Relaxed structures: P6/mmm LaCu2(0001) on R-3 Mo3Te4(01-12)

10 cells of LaCu2(0001) on 2 of Mo3Te4(01-12), with [1-100] along [01-1-1]; the film is strained by −4.0% and −4.1% in the plane and +6.5% along its normal. The learned potential PET-MAD placed the film on the substrate, for up to three pairs of terminations. DFT then relaxed up to 6 Å on each side of the interface, with the rest of the substrate held and the rest of the film rigid, and the same atoms of each slab alone.

The interface (60 Cu, 30 La, 36 Mo and 48 Te atoms), relaxed in r2SCAN+rVV10:
174
Lattice="7.114 0 0 0 20.5551 0 0 0 40.32" pbc="T T F"
Te 4.681 5.177 7.289
Te 4.681 15.454 7.289
Te 1.058 3.728 7.705
Te 1.058 14.006 7.705
Mo 2.378 5.965 8.554
Mo 2.378 16.243 8.554
Mo 3.391 3.673 9.158
Mo 3.391 13.95 9.158
Te 3.544 8.305 9.386
Te 3.544 18.582 9.386
Te 0.067 7.066 9.585
Te 0.067 17.344 9.585
Mo 4.612 5.83 9.977
Mo 4.612 16.108 9.977
Mo 1.057 4.535 10.349
Mo 1.057 14.813 10.349
Te 5.63 3.266 10.7
Te 5.63 13.544 10.7
Te 2.058 1.901 10.801
Te 2.058 12.179 10.801
Mo 2.364 6.667 11.231
Mo 2.364 16.945 11.231
Mo 3.274 4.236 11.81
Mo 3.274 14.514 11.81
Te 5.11 10.261 12.185
Te 5.11 20.539 12.185
Te 4.77 6.458 12.633
Te 1.35 8.944 12.578
Te 4.77 16.735 12.633
Te 1.35 19.221 12.578
Te 0.995 5.133 13.038
Te 0.995 15.41 13.038
Mo 2.823 0.89 13.381
Mo 2.823 11.167 13.381
Mo 3.759 8.74 14
Mo 3.759 19.018 14
Te 4.059 3.207 14.34
Te 4.059 13.484 14.34
Te 0.491 1.862 14.43
Te 0.491 12.139 14.43
Mo 5.045 0.648 14.85
Mo 5.045 10.925 14.85
Mo 1.45 9.63 15.206
Mo 1.45 19.907 15.206
Te 6.002 8.416 15.625
Te 6.002 18.693 15.625
Te 2.434 7.071 15.715
Te 2.434 17.348 15.715
Mo 2.735 1.537 16.055
Mo 2.735 11.815 16.055
Mo 3.671 9.388 16.674
Mo 3.671 19.666 16.674
Te 5.706 15.505 16.941
Te 5.26 5.142 17.238
Te 1.531 3.768 17.445
Te 1.98 14.208 17.383
Te 5.091 1.369 17.462
Te 5.152 11.56 17.492
Te 1.351 20.526 17.839
Te 1.36 10.321 17.867
Mo 3.454 16.444 18.227
Mo 2.939 5.937 18.439
Mo 4.361 13.999 18.794
Mo 3.884 3.492 18.936
Te 4.777 18.789 19.202
Te 1.196 17.478 19.381
Te 4.198 8.28 19.508
Te 0.587 6.926 19.599
Mo 5.71 16.158 19.586
Mo 5.138 5.636 19.913
Mo 2.126 14.885 19.997
Mo 1.593 4.271 20.132
Te 6.713 13.54 20.181
Te 6.146 2.959 20.476
Te 2.532 1.69 20.645
Te 3.047 12.318 20.568
Mo 3.462 17.074 20.854
Mo 2.829 6.399 21.084
Mo 4.421 14.625 21.442
Mo 3.836 3.997 21.566
Cu 5.815 8.725 21.59
Cu 5.933 0.47 21.958
Cu 1.126 8.337 21.992
Te 5.983 16.934 22.138
Cu 2.212 19.088 22.079
Cu 2.353 10.482 22.352
Cu 5.892 12.413 22.369
Te 2.031 15.555 22.622
Cu 4.574 19.072 22.642
Te 5.189 6.277 22.681
Cu 3.499 8.425 22.677
Cu 1.106 0.648 22.816
Cu 3.585 0.656 22.804
Cu 7.11 10.329 22.841
Te 1.426 4.669 22.853
Cu 7.06 19.144 23.032
Cu 5.336 2.445 23.119
Cu 4.737 10.427 23.084
Cu 6.857 14.477 23.122
Cu 3.578 12.577 23.186
Cu 1.116 12.416 23.264
Cu 3.812 16.958 23.776
Cu 3.907 4.223 24.125
Cu 4.691 14.608 24.159
La 2.613 6.721 24.994
La 6.05 8.533 24.991
La 2.372 19.084 25.058
La 5.912 0.295 25.157
La 2.415 2.211 25.162
La 6.369 4.387 25.253
La 2.466 10.501 25.267
La 6.39 16.816 25.284
La 5.983 12.417 25.375
La 2.189 14.383 25.447
Cu 3.676 16.752 26.389
Cu 3.715 4.435 26.699
Cu 4.789 14.705 26.956
Cu 0.187 6.43 27.112
Cu 4.921 6.437 27.125
Cu 1.301 8.465 27.117
Cu 4.789 18.739 27.149
Cu 1.245 0.289 27.243
Cu 3.639 0.288 27.247
Cu 0.102 2.347 27.245
Cu 4.817 2.368 27.196
Cu 1.402 4.383 27.227
Cu 3.688 8.436 27.176
Cu 0.087 10.453 27.24
Cu 4.826 10.478 27.26
Cu 3.649 12.564 27.336
Cu 1.408 16.748 27.266
Cu 0.095 18.791 27.29
Cu 1.225 12.528 27.436
Cu 0.05 14.673 27.387
La 6.016 0.258 29.227
La 2.459 2.313 29.227
La 6.016 4.369 29.227
La 2.459 6.424 29.227
La 6.016 8.48 29.227
La 2.459 10.535 29.227
La 6.016 12.591 29.227
La 2.459 14.646 29.227
La 6.016 16.702 29.227
La 2.459 18.757 29.227
Cu 1.282 0.26 31.315
Cu 3.653 0.26 31.32
Cu 0.096 2.315 31.32
Cu 4.839 2.315 31.315
Cu 1.282 4.37 31.315
Cu 3.653 4.37 31.32
Cu 0.096 6.426 31.32
Cu 4.839 6.426 31.315
Cu 1.282 8.482 31.315
Cu 3.653 8.482 31.32
Cu 0.096 10.537 31.32
Cu 4.839 10.537 31.315
Cu 1.282 12.593 31.315
Cu 3.653 12.593 31.32
Cu 0.096 14.648 31.32
Cu 4.839 14.648 31.315
Cu 1.282 16.704 31.315
Cu 3.653 16.704 31.32
Cu 0.096 18.759 31.32
Cu 4.839 18.759 31.315
La 6.025 0.255 33.101
La 2.468 2.311 33.101
La 6.025 4.366 33.101
La 2.468 6.422 33.101
La 6.025 8.477 33.101
La 2.468 10.533 33.101
La 6.025 12.588 33.101
La 2.468 14.644 33.101
La 6.025 16.699 33.101
La 2.468 18.755 33.101

The strained slab of P6/mmm LaCu2(0001) alone (60 Cu and 30 La atoms), relaxed in r2SCAN+rVV10:
90
Lattice="7.114 0 0 0 20.5551 0 0 0 23.04" pbc="T T F"
Cu 1.267 0.308 6.553
Cu 3.638 0.302 6.551
Cu 0.076 2.361 6.553
Cu 4.82 2.36 6.555
Cu 1.267 4.414 6.554
Cu 3.638 4.418 6.553
Cu 0.081 6.47 6.555
Cu 4.825 6.473 6.551
Cu 1.266 8.527 6.553
Cu 3.636 8.527 6.553
Cu 0.078 10.581 6.552
Cu 4.822 10.584 6.554
Cu 1.265 12.637 6.552
Cu 3.635 12.64 6.55
Cu 0.079 14.693 6.552
Cu 4.823 14.695 6.554
Cu 1.264 16.75 6.552
Cu 3.634 16.749 6.555
Cu 0.081 18.807 6.555
Cu 4.825 18.802 6.555
La 6.008 0.304 8.477
La 2.451 2.359 8.475
La 6.008 4.416 8.477
La 2.453 6.471 8.476
La 6.009 8.526 8.476
La 2.45 10.582 8.475
La 6.007 12.638 8.475
La 2.45 14.692 8.474
La 6.009 16.748 8.478
La 2.452 18.804 8.476
Cu 1.256 0.305 10.533
Cu 3.644 0.303 10.531
Cu 0.085 2.36 10.532
Cu 4.811 2.36 10.533
Cu 1.255 4.415 10.531
Cu 3.642 4.415 10.529
Cu 0.086 6.471 10.532
Cu 4.812 6.471 10.533
Cu 1.256 8.526 10.532
Cu 3.643 8.526 10.53
Cu 0.085 10.581 10.531
Cu 4.812 10.582 10.532
Cu 1.255 12.636 10.532
Cu 3.643 12.638 10.529
Cu 0.086 14.691 10.531
Cu 4.812 14.693 10.531
Cu 1.255 16.747 10.534
Cu 3.642 16.748 10.53
Cu 0.087 18.804 10.531
Cu 4.814 18.803 10.533
La 6.004 0.303 12.567
La 2.447 2.358 12.567
La 6.004 4.414 12.567
La 2.447 6.469 12.567
La 6.004 8.525 12.567
La 2.447 10.58 12.567
La 6.004 12.636 12.567
La 2.447 14.691 12.567
La 6.004 16.747 12.567
La 2.447 18.802 12.567
Cu 1.27 0.304 14.655
Cu 3.641 0.304 14.66
Cu 0.084 2.36 14.66
Cu 4.827 2.36 14.655
Cu 1.27 4.415 14.655
Cu 3.641 4.415 14.66
Cu 0.084 6.471 14.66
Cu 4.827 6.471 14.655
Cu 1.27 8.526 14.655
Cu 3.641 8.526 14.66
Cu 0.084 10.582 14.66
Cu 4.827 10.582 14.655
Cu 1.27 12.637 14.655
Cu 3.641 12.637 14.66
Cu 0.084 14.693 14.66
Cu 4.827 14.693 14.655
Cu 1.27 16.748 14.655
Cu 3.641 16.748 14.66
Cu 0.084 18.804 14.66
Cu 4.827 18.804 14.655
La 6.012 0.3 16.441
La 2.455 2.356 16.441
La 6.012 4.411 16.441
La 2.455 6.467 16.441
La 6.012 8.522 16.441
La 2.455 10.578 16.441
La 6.012 12.633 16.441
La 2.455 14.689 16.441
La 6.012 16.744 16.441
La 2.455 18.8 16.441

The interface (60 Cu, 30 La, 36 Mo and 48 Te atoms), relaxed in r2SCAN+rVV10:
174
Lattice="7.114 0 0 0 20.5551 0 0 0 40.32" pbc="T T F"
Te 4.681 5.177 6.689
Te 4.681 15.454 6.689
Te 1.058 3.728 7.105
Te 1.058 14.006 7.105
Mo 2.378 5.965 7.954
Mo 2.378 16.243 7.954
Mo 3.391 3.673 8.558
Mo 3.391 13.95 8.558
Te 3.544 8.305 8.787
Te 3.544 18.582 8.787
Te 0.067 7.066 8.985
Te 0.067 17.344 8.985
Mo 4.612 5.83 9.377
Mo 4.612 16.108 9.377
Mo 1.057 4.535 9.749
Mo 1.057 14.813 9.749
Te 5.63 3.266 10.1
Te 5.63 13.544 10.1
Te 2.058 1.901 10.201
Te 2.058 12.179 10.201
Mo 2.364 6.667 10.631
Mo 2.364 16.945 10.631
Mo 3.274 4.236 11.21
Mo 3.274 14.514 11.21
Te 5.11 10.261 11.585
Te 5.11 20.539 11.585
Te 4.77 6.458 12.033
Te 1.35 8.944 11.977
Te 4.77 16.735 12.033
Te 1.35 19.221 11.977
Te 0.995 5.133 12.438
Te 0.995 15.41 12.438
Mo 2.823 0.89 12.781
Mo 2.823 11.167 12.781
Mo 3.759 8.74 13.4
Mo 3.759 19.018 13.4
Te 4.059 3.207 13.74
Te 4.059 13.484 13.74
Te 0.491 1.862 13.83
Te 0.491 12.139 13.83
Mo 5.045 0.648 14.25
Mo 5.045 10.925 14.25
Mo 1.45 9.63 14.605
Mo 1.45 19.907 14.605
Te 6.002 8.416 15.025
Te 6.002 18.693 15.025
Te 2.434 7.071 15.115
Te 2.434 17.348 15.115
Mo 2.735 1.537 15.455
Mo 2.735 11.815 15.455
Mo 3.671 9.388 16.074
Mo 3.671 19.666 16.074
Te 5.372 5.075 16.519
Te 5.676 15.325 16.606
Te 5.114 1.383 16.868
Te 1.653 3.737 16.872
Te 5.105 11.64 16.932
Te 1.988 13.996 17.092
Te 1.354 10.295 17.254
Te 1.367 20.547 17.255
Mo 3.068 5.966 17.699
Mo 3.385 16.287 17.723
Mo 4.026 3.549 18.386
Te 4.666 18.771 18.498
Te 4.323 8.364 18.643
Mo 4.357 13.927 18.598
Te 0.734 7 18.749
Te 1.066 17.385 18.721
Mo 5.287 5.761 19.143
Mo 5.624 16.228 19.169
Mo 1.756 4.417 19.487
Mo 2.134 14.891 19.644
Te 6.286 3.184 19.997
Te 6.655 13.696 20.157
Mo 3.313 17.199 20.183
Te 2.795 1.892 20.287
Mo 2.954 6.649 20.254
Te 3.26 12.394 20.946
Mo 3.988 4.338 20.981
Mo 4.401 15.009 21.146
Te 5.297 6.772 21.7
Te 5.633 17.587 21.661
Te 1.569 5.143 22.1
Te 1.911 15.928 22.12
La 3.688 9.852 23.242
La 7.086 12.215 23.251
La 3.023 1.935 23.529
La 6.399 3.691 23.607
La 6.684 20.079 23.663
La 0.242 7.705 23.831
La 3.29 18.051 23.947
La 3.451 13.859 23.995
La 3.619 5.945 24.23
La 6.691 15.907 24.185
Cu 6.019 9.982 25.067
Cu 1.254 9.995 25.157
Cu 0.785 1.76 25.446
Cu 5.522 1.692 25.482
Cu 4.701 11.822 25.495
Cu 4.399 20.226 25.548
Cu 2.022 20.28 25.465
Cu 2.315 11.95 25.623
Cu 2.032 3.754 25.76
Cu 2.413 8.008 25.789
Cu 4.83 8.063 25.752
Cu 1.004 13.911 25.782
Cu 0.915 18.169 25.753
Cu 5.634 18.191 25.835
Cu 4.458 3.785 25.883
Cu 5.711 13.915 25.944
Cu 5.87 5.825 25.952
Cu 1.123 5.919 26.001
Cu 2.086 16.062 25.95
Cu 4.478 16.058 26.035
La 3.327 1.717 27.649
La 3.436 10.019 27.627
La 6.962 11.882 27.615
La 6.932 20.29 27.65
La 6.915 3.724 27.737
La 7.019 8.016 27.747
La 3.35 13.977 27.836
La 3.346 18.267 27.792
La 3.417 5.891 27.896
La 6.931 16.114 27.884
Cu 1.016 1.749 29.828
Cu 5.758 1.749 29.823
Cu 2.201 3.804 29.823
Cu 4.573 3.804 29.828
Cu 1.016 5.86 29.828
Cu 5.758 5.86 29.823
Cu 2.201 7.915 29.823
Cu 4.573 7.916 29.828
Cu 1.016 9.971 29.828
Cu 5.758 9.971 29.823
Cu 2.201 12.026 29.823
Cu 4.573 12.027 29.828
Cu 1.016 14.082 29.828
Cu 5.758 14.082 29.823
Cu 2.201 16.137 29.823
Cu 4.573 16.138 29.828
Cu 1.016 18.193 29.828
Cu 5.758 18.193 29.823
Cu 2.201 20.248 29.823
Cu 4.573 20.249 29.828
La 3.394 1.751 31.86
La 6.951 3.807 31.86
La 3.394 5.862 31.86
La 6.951 7.918 31.86
La 3.394 9.973 31.86
La 6.951 12.029 31.86
La 3.394 14.084 31.86
La 6.951 16.14 31.86
La 3.394 18.195 31.86
La 6.951 20.251 31.86
Cu 1.023 1.753 33.775
Cu 5.765 1.753 33.773
Cu 2.208 3.808 33.773
Cu 4.58 3.809 33.775
Cu 1.023 5.864 33.775
Cu 5.765 5.864 33.773
Cu 2.208 7.92 33.773
Cu 4.58 7.92 33.775
Cu 1.023 9.975 33.775
Cu 5.765 9.975 33.773
Cu 2.208 12.03 33.773
Cu 4.58 12.031 33.775
Cu 1.023 14.086 33.775
Cu 5.765 14.086 33.773
Cu 2.208 16.142 33.773
Cu 4.58 16.142 33.775
Cu 1.023 18.197 33.775
Cu 5.765 18.197 33.773
Cu 2.208 20.253 33.773
Cu 4.58 20.253 33.775

The strained slab of P6/mmm LaCu2(0001) alone (60 Cu and 30 La atoms), relaxed in r2SCAN+rVV10:
90
Lattice="7.114 0 0 0 20.5551 0 0 0 23.04" pbc="T T F"
La 3.378 1.702 6.594
La 6.935 3.758 6.594
La 3.378 5.813 6.594
La 6.935 7.869 6.594
La 3.378 9.924 6.594
La 6.935 11.98 6.594
La 3.378 14.035 6.594
La 6.935 16.091 6.594
La 3.378 18.146 6.594
La 6.935 20.202 6.594
Cu 1.009 1.704 8.39
Cu 5.748 1.704 8.39
Cu 2.191 3.759 8.39
Cu 4.566 3.759 8.39
Cu 1.009 5.814 8.39
Cu 5.748 5.814 8.39
Cu 2.191 7.87 8.39
Cu 4.566 7.87 8.39
Cu 1.009 9.926 8.39
Cu 5.748 9.926 8.39
Cu 2.191 11.981 8.39
Cu 4.566 11.981 8.39
Cu 1.009 14.037 8.39
Cu 5.748 14.037 8.39
Cu 2.191 16.092 8.39
Cu 4.566 16.092 8.39
Cu 1.009 18.148 8.39
Cu 5.748 18.148 8.39
Cu 2.191 20.203 8.39
Cu 4.566 20.203 8.39
La 3.377 1.705 10.408
La 6.934 3.76 10.408
La 3.377 5.816 10.408
La 6.934 7.871 10.408
La 3.377 9.927 10.408
La 6.934 11.982 10.408
La 3.377 14.038 10.408
La 6.934 16.093 10.408
La 3.377 18.149 10.408
La 6.934 20.204 10.408
Cu 1.011 1.708 12.488
Cu 5.753 1.708 12.482
Cu 2.196 3.764 12.482
Cu 4.568 3.764 12.488
Cu 1.011 5.819 12.488
Cu 5.753 5.819 12.482
Cu 2.196 7.875 12.482
Cu 4.568 7.875 12.488
Cu 1.011 9.931 12.488
Cu 5.753 9.93 12.482
Cu 2.196 11.985 12.482
Cu 4.568 11.986 12.488
Cu 1.011 14.041 12.488
Cu 5.753 14.041 12.482
Cu 2.196 16.096 12.482
Cu 4.568 16.097 12.488
Cu 1.011 18.152 12.488
Cu 5.753 18.152 12.482
Cu 2.196 20.207 12.482
Cu 4.568 20.208 12.488
La 3.39 1.711 14.52
La 6.947 3.766 14.52
La 3.39 5.822 14.52
La 6.947 7.877 14.52
La 3.39 9.933 14.52
La 6.947 11.988 14.52
La 3.39 14.044 14.52
La 6.947 16.099 14.52
La 3.39 18.155 14.52
La 6.947 20.21 14.52
Cu 1.018 1.713 16.434
Cu 5.761 1.712 16.432
Cu 2.204 3.768 16.432
Cu 4.575 3.768 16.434
Cu 1.018 5.824 16.434
Cu 5.761 5.823 16.432
Cu 2.204 7.879 16.432
Cu 4.575 7.879 16.434
Cu 1.018 9.935 16.434
Cu 5.761 9.934 16.432
Cu 2.204 11.99 16.432
Cu 4.575 11.99 16.434
Cu 1.018 14.046 16.434
Cu 5.761 14.045 16.432
Cu 2.204 16.101 16.432
Cu 4.575 16.101 16.434
Cu 1.018 18.157 16.434
Cu 5.761 18.156 16.432
Cu 2.204 20.212 16.432
Cu 4.575 20.212 16.434
